Relaxed crystal structures

Li2BaCaAl2N4 (P21/c), relaxed in r2SCAN:
{"group": "P2_1/c", "cell": {"a": 12.124, "b": 7.101, "c": 5.924, "beta": 89.31}, "sites": [["Ca", "4e", 0.0148, 0.1267, 0.7432], ["Ba", "4e", 0.532, 0.1337, 0.7358], ["Al", "4e", 0.2892, 0.1448, 0.0566], ["Al", "4e", 0.1792, 0.8564, 0.9309], ["Li", "4e", 0.2901, 0.5588, 0.1011], ["Li", "4e", 0.1709, 0.4076, 0.8876], ["N", "4e", 0.1321, 0.0981, 0.0613], ["N", "4e", 0.3353, 0.9067, 0.9234], ["N", "4e", 0.3358, 0.3476, 0.8718], ["N", "4e", 0.1282, 0.6492, 0.1113]]}

BaLa2AlO4N (I4/mcm), relaxed in r2SCAN:
{"group": "I4/mcm", "cell": {"a": 6.973, "c": 11.374}, "sites": [["Ba", "4a", 0, 0, 0.25], ["La", "8h", 0.1857, 0.6857, 0], ["Al", "4b", 0, 0.5, 0.25], ["N", "4c", 0, 0, 0], ["O", "16l", 0.1345, 0.6345, 0.6474]]}

BaMg2GaAlN4 (P2/m), relaxed in r2SCAN:
{"group": "P2/m", "cell": {"a": 8.326, "b": 3.397, "c": 8.341, "beta": 89.67}, "sites": [["Ba", "1a", 0, 0, 0], ["Ba", "1h", 0.5, 0.5, 0.5], ["Al", "2m", 0.207, 0, 0.3557], ["Ga", "2m", 0.6451, 0, 0.2065], ["Mg", "2n", 0.3381, 0.5, 0.124], ["Mg", "2n", 0.8789, 0.5, 0.3441], ["N", "2m", 0.4134, 0, 0.2389], ["N", "2m", 0.7632, 0, 0.4211], ["N", "2n", 0.1208, 0.5, 0.2797], ["N", "2n", 0.7336, 0.5, 0.1147]]}

Li2BaAl2O2N2 (P4/m), relaxed in r2SCAN:
{"group": "P4/m", "cell": {"a": 7.961, "c": 3.307}, "sites": [["Ba", "1a", 0, 0, 0], ["Ba", "1d", 0.5, 0.5, 0.5], ["Al", "4j", 0.2137, 0.351, 0], ["Li", "4k", 0.3587, 0.115, 0.5], ["N", "4j", 0.418, 0.2315, 0], ["O", "4k", 0.1182, 0.2706, 0.5]]}

Li2BaAl2O2N2 (P42/m), relaxed in r2SCAN:
{"group": "P4_2/m", "cell": {"a": 8.098, "c": 3.254}, "sites": [["Ba", "2c", 0, 0.5, 0], ["Al", "4j", 0.1793, 0.8541, 0], ["Li", "4j", 0.375, 0.3222, 0], ["N", "4j", 0.2207, 0.0829, 0], ["O", "4j", 0.3808, 0.7479, 0]]}

LiBaMgAlSiN4 (I-4), relaxed in r2SCAN:
{"group": "I-4", "cell": {"a": 11.517, "c": 6.546}, "sites": [["Ba", "2a", 0, 0, 0], ["Ba", "2b", 0, 0, 0.5], ["Ba", "2c", 0, 0.5, 0.25], ["Ba", "2d", 0, 0.5, 0.75], ["Si", "8g", 0.2161, 0.9362, 0.252], ["Al", "8g", 0.2137, 0.9355, 0.745], ["Mg", "8g", 0.2612, 0.1267, 0.0034], ["Li", "8g", 0.2664, 0.1156, 0.4972], ["N", "8g", 0.1671, 0.0848, 0.2536], ["N", "8g", 0.1642, 0.1, 0.7479], ["N", "8g", 0.2916, 0.9279, 0.01], ["N", "8g", 0.2968, 0.9236, 0.4876]]}

BaMg2GaAlN4 (I-4), relaxed in r2SCAN:
{"group": "I-4", "cell": {"a": 11.741, "c": 6.868}, "sites": [["Ba", "2a", 0, 0, 0], ["Ba", "2b", 0, 0, 0.5], ["Ba", "2c", 0, 0.5, 0.25], ["Ba", "2d", 0, 0.5, 0.75], ["Al", "8g", 0.2273, 0.9138, 0.2458], ["Mg", "8g", 0.2252, 0.9074, 0.7513], ["Ga", "8g", 0.2718, 0.0928, 0.0038], ["Mg", "8g", 0.2724, 0.098, 0.4998], ["N", "8g", 0.1806, 0.0738, 0.2452], ["N", "8g", 0.1828, 0.0973, 0.7612], ["N", "8g", 0.315, 0.9229, 0.011], ["N", "8g", 0.3113, 0.9077, 0.4842]]}

LiBaMgAlGeN4 (I-4), relaxed in r2SCAN:
{"group": "I-4", "cell": {"a": 11.67, "c": 6.791}, "sites": [["Ba", "2a", 0, 0, 0], ["Ba", "2b", 0, 0, 0.5], ["Ba", "2c", 0, 0.5, 0.25], ["Ba", "2d", 0, 0.5, 0.75], ["Al", "8g", 0.229, 0.9107, 0.2471], ["Mg", "8g", 0.2275, 0.9047, 0.7421], ["Ge", "8g", 0.2667, 0.0875, 0.0069], ["Li", "8g", 0.2727, 0.1088, 0.5021], ["N", "8g", 0.1815, 0.0724, 0.2447], ["N", "8g", 0.1842, 0.097, 0.7696], ["N", "8g", 0.3138, 0.9293, 0.0072], ["N", "8g", 0.3152, 0.892, 0.4793]]}

LiBaMgAlSiN4 (I-4), relaxed in r2SCAN:
{"group": "I-4", "cell": {"a": 11.511, "c": 6.701}, "sites": [["Ba", "2a", 0, 0, 0], ["Ba", "2b", 0, 0, 0.5], ["Ba", "2c", 0, 0.5, 0.25], ["Ba", "2d", 0, 0.5, 0.75], ["Al", "8g", 0.2308, 0.9069, 0.2438], ["Mg", "8g", 0.2309, 0.8972, 0.7425], ["Si", "8g", 0.2673, 0.0823, 0.0081], ["Li", "8g", 0.2733, 0.1086, 0.5033], ["N", "8g", 0.1862, 0.0719, 0.2358], ["N", "8g", 0.1896, 0.0977, 0.7822], ["N", "8g", 0.3163, 0.934, 0.0045], ["N", "8g", 0.318, 0.8811, 0.4757]]}

Li2Ba2Mg2Al2GeSiN8 (P-4), relaxed in r2SCAN:
{"group": "P-4", "cell": {"a": 11.587, "c": 6.75}, "sites": [["Ba", "1a", 0, 0, 0], ["Ba", "1b", 0, 0, 0.5], ["Ba", "1c", 0.5, 0.5, 0], ["Ba", "1d", 0.5, 0.5, 0.5], ["Ba", "2g", 0, 0.5, 0.2495], ["Ba", "2g", 0, 0.5, 0.7508], ["Al", "4h", 0.2283, 0.9094, 0.2419], ["Al", "4h", 0.7315, 0.4081, 0.7491], ["Mg", "4h", 0.2273, 0.9029, 0.7457], ["Mg", "4h", 0.7308, 0.3998, 0.2388], ["Si", "4h", 0.2665, 0.0825, 0.0083], ["Ge", "4h", 0.7674, 0.5873, 0.5067], ["Li", "4h", 0.2728, 0.1045, 0.5019], ["Li", "4h", 0.7732, 0.614, 0.0033], ["N", "4h", 0.1842, 0.0724, 0.2325], ["N", "4h", 0.6838, 0.5721, 0.7478], ["N", "4h", 0.1882, 0.0974, 0.7842], ["N", "4h", 0.6855, 0.5969, 0.2678], ["N", "4h", 0.3153, 0.9349, 0.0054], ["N", "4h", 0.8149, 0.4284, 0.5064], ["N", "4h", 0.3122, 0.8919, 0.4784], ["N", "4h", 0.8203, 0.3808, 0.9766]]}

BaMgBeAl2N4 (I4/m), relaxed in r2SCAN:
{"group": "I4/m", "cell": {"a": 11.354, "c": 6.573}, "sites": [["Ba", "2a", 0, 0, 0], ["Ba", "2b", 0, 0, 0.5], ["Ba", "4d", 0, 0.5, 0.25], ["Al", "16i", 0.2235, 0.9261, 0.2476], ["Be", "8h", 0.2645, 0.0964, 0], ["Mg", "8h", 0.7536, 0.6517, 0], ["N", "16i", 0.1795, 0.0901, 0.2339], ["N", "8h", 0.3094, 0.9296, 0], ["N", "8h", 0.7982, 0.384, 0]]}

Li2Ba2Mg2Al2GeSiN8 (P-4), relaxed in HSEsol:
{"group": "P-4", "cell": {"a": 11.482, "c": 6.698}, "sites": [["Ba", "1a", 0, 0, 0], ["Ba", "1b", 0, 0, 0.5], ["Ba", "1c", 0.5, 0.5, 0], ["Ba", "1d", 0.5, 0.5, 0.5], ["Ba", "2g", 0, 0.5, 0.2493], ["Ba", "2g", 0, 0.5, 0.7505], ["Al", "4h", 0.2284, 0.9085, 0.2422], ["Al", "4h", 0.7315, 0.4076, 0.7492], ["Mg", "4h", 0.2277, 0.9017, 0.746], ["Mg", "4h", 0.7311, 0.3991, 0.239], ["Si", "4h", 0.2671, 0.0818, 0.008], ["Ge", "4h", 0.7677, 0.5866, 0.5064], ["Li", "4h", 0.274, 0.101, 0.5016], ["Li", "4h", 0.7741, 0.61, 0.0027], ["N", "4h", 0.1842, 0.0719, 0.2322], ["N", "4h", 0.6835, 0.5719, 0.7466], ["N", "4h", 0.1886, 0.0965, 0.7834], ["N", "4h", 0.6857, 0.5962, 0.2677], ["N", "4h", 0.3164, 0.934, 0.0056], ["N", "4h", 0.8157, 0.4281, 0.5063], ["N", "4h", 0.3133, 0.8927, 0.4789], ["N", "4h", 0.8213, 0.3825, 0.9771]]}

Li2Ba2Mg2Al2GeSiN8 (C2), relaxed in r2SCAN:
{"group": "I2", "cell": {"a": 11.64, "b": 6.751, "c": 11.536, "beta": 90.2}, "sites": [["Ba", "2a", 0, 0, 0], ["Ba", "2a", 0, 0.4948, 0], ["Ba", "2b", 0, 0.2495, 0.5], ["Ba", "2b", 0, 0.7466, 0.5], ["Si", "4c", 0.2667, 0.0083, 0.0835], ["Ge", "4c", 0.086, 0.9936, 0.7325], ["Al", "4c", 0.2294, 0.2452, 0.9114], ["Al", "4c", 0.9058, 0.7545, 0.7692], ["Mg", "4c", 0.2266, 0.7429, 0.9054], ["Mg", "4c", 0.894, 0.2577, 0.7673], ["Li", "4c", 0.2743, 0.5013, 0.1034], ["Li", "4c", 0.1118, 0.4964, 0.7275], ["N", "4c", 0.1857, 0.233, 0.0742], ["N", "4c", 0.0699, 0.7531, 0.8177], ["N", "4c", 0.1899, 0.7832, 0.0984], ["N", "4c", 0.0972, 0.2312, 0.8154], ["N", "4c", 0.3135, 0.0054, 0.9343], ["N", "4c", 0.9289, 0.9939, 0.6829], ["N", "4c", 0.3145, 0.4792, 0.8928], ["N", "4c", 0.8808, 0.5243, 0.6811]]}

Li2Ba2Mg2Al2GeSiN8 (P1), relaxed in r2SCAN:
{"group": "P1", "cell": {"a": 5.903, "b": 7.695, "c": 10.309, "alpha": 82.86, "beta": 77.12, "gamma": 79.94}, "sites": [["Ba", "1a", 0, 0.125, 0.125], ["Ba", "1a", -0.0185, 0.3652, 0.3653], ["Ba", "1a", -0.004, 0.6318, 0.6189], ["Ba", "1a", 0.0619, 0.9002, 0.8649], ["Si", "1a", 0.5981, 0.725, 0.8606], ["Si", "1a", 0.8428, 0.794, 0.3463], ["Ge", "1a", 0.4497, 0.307, 0.1272], ["Ge", "1a", 0.1723, 0.2193, 0.637], ["Al", "1a", 0.5622, 0.9559, 0.1138], ["Al", "1a", 0.4332, 0.5478, 0.3709], ["Al", "1a", 0.8427, 0.0413, 0.5956], ["Al", "1a", 0.1896, 0.4701, 0.8926], ["Li", "1a", 0.5336, 0.1711, 0.3824], ["Li", "1a", 0.4919, 0.8371, 0.5999], ["Li", "1a", 0.805, 0.3441, 0.8534], ["Li", "1a", 0.2344, 0.6785, 0.1389], ["Mg", "1a", 0.5366, 0.4454, 0.6365], ["Mg", "1a", 0.512, 0.0973, 0.8518], ["Mg", "1a", 0.8092, 0.5865, 0.0977], ["Mg", "1a", 0.225, 0.9297, 0.3925], ["N", "1a", 0.6482, 0.1693, 0.997], ["N", "1a", 0.5997, 0.4223, 0.2236], ["N", "1a", 0.6381, 0.6584, 0.4445], ["N", "1a", 0.679, 0.8988, 0.7329], ["N", "1a", 0.4451, 0.8413, -0.0018], ["N", "1a", 0.4207, 0.6085, 0.7955], ["N", "1a", 0.3481, 0.3657, 0.5116], ["N", "1a", 0.3676, 0.1005, 0.2432], ["N", "1a", 0.1477, 0.6922, 0.3455], ["N", "1a", 0.1807, 0.9894, 0.5909], ["N", "1a", 0.2212, 0.2598, 0.8042], ["N", "1a", 0.1807, 0.441, 0.0767], ["N", "1a", 0.838, 0.2741, 0.6457], ["N", "1a", 0.8305, -0.0075, 0.4214], ["N", "1a", 0.815, 0.8178, 0.1788], ["N", "1a", 0.8636, 0.5918, 0.892]]}
